Relaxed point defects in GaAs (F-43m)

Each is one defect in a periodic cell, named by the atoms that it adds and removes. Nearby atoms may have rearranged, and its site needn't be the most stable one. Unless it was free, the lattice is the bulk crystal's, which may come from another functional.

One Ga vacancy (As32Ga31, net moment 1.5 μB), relaxed in r2SCAN+rVV10:
63
Lattice="0 11.292 0 -11.292 0 0 -11.292 11.292 11.292" pbc="T T T"
Ga -5.646 0 0
Ga -8.526 2.766 0.038
Ga -5.646 5.646 0
Ga 0 5.646 0
Ga -2.766 8.526 0.038
As -10.019 1.273 1.273
As -1.273 10.019 1.273
As -4.218 1.408 1.408
As -7.069 4.223 1.41
As -1.408 4.218 1.408
As -9.884 7.073 1.408
As -4.223 7.069 1.41
As -7.073 9.884 1.408
Ga -11.254 2.766 2.766
Ga -5.645 2.815 2.815
Ga -8.477 5.647 2.815
Ga -2.815 5.645 2.815
Ga -11.33 8.526 2.766
Ga -5.647 8.477 2.815
Ga -8.526 11.33 2.766
Ga -2.766 11.254 2.766
As -9.882 4.223 4.223
As -4.233 4.233 4.233
As -12.702 7.069 4.223
As -7.059 7.059 4.233
As -9.884 9.884 4.218
As -4.223 9.882 4.223
As -12.7 12.7 4.218
As -7.069 12.702 4.223
Ga -11.292 5.646 5.646
Ga -5.646 5.646 5.646
Ga -14.107 8.477 5.647
Ga -8.477 8.477 5.645
Ga -11.292 11.292 5.646
Ga -5.646 11.292 5.646
Ga -14.107 14.107 5.645
Ga -8.477 14.107 5.647
As -15.525 7.059 7.059
As -9.882 7.069 7.069
As -12.7 9.884 7.073
As -7.069 9.882 7.069
As -15.515 12.702 7.069
As -9.884 12.7 7.073
As -12.702 15.515 7.069
As -7.059 15.525 7.059
Ga -16.937 8.477 8.477
Ga -11.254 8.526 8.526
Ga -14.058 11.33 8.526
Ga -8.526 11.254 8.526
Ga -16.939 14.107 8.477
Ga -11.33 14.058 8.526
Ga -14.107 16.939 8.477
Ga -8.477 16.937 8.477
As -15.51 9.884 9.884
As -18.365 12.7 9.884
As -15.515 15.515 9.882
As -9.884 15.51 9.884
As -18.361 18.361 9.882
As -12.7 18.365 9.884
As -10.019 10.019 10.019
As -12.565 12.565 10.019
Ga -14.058 14.058 11.254
Ga -19.818 19.818 11.254
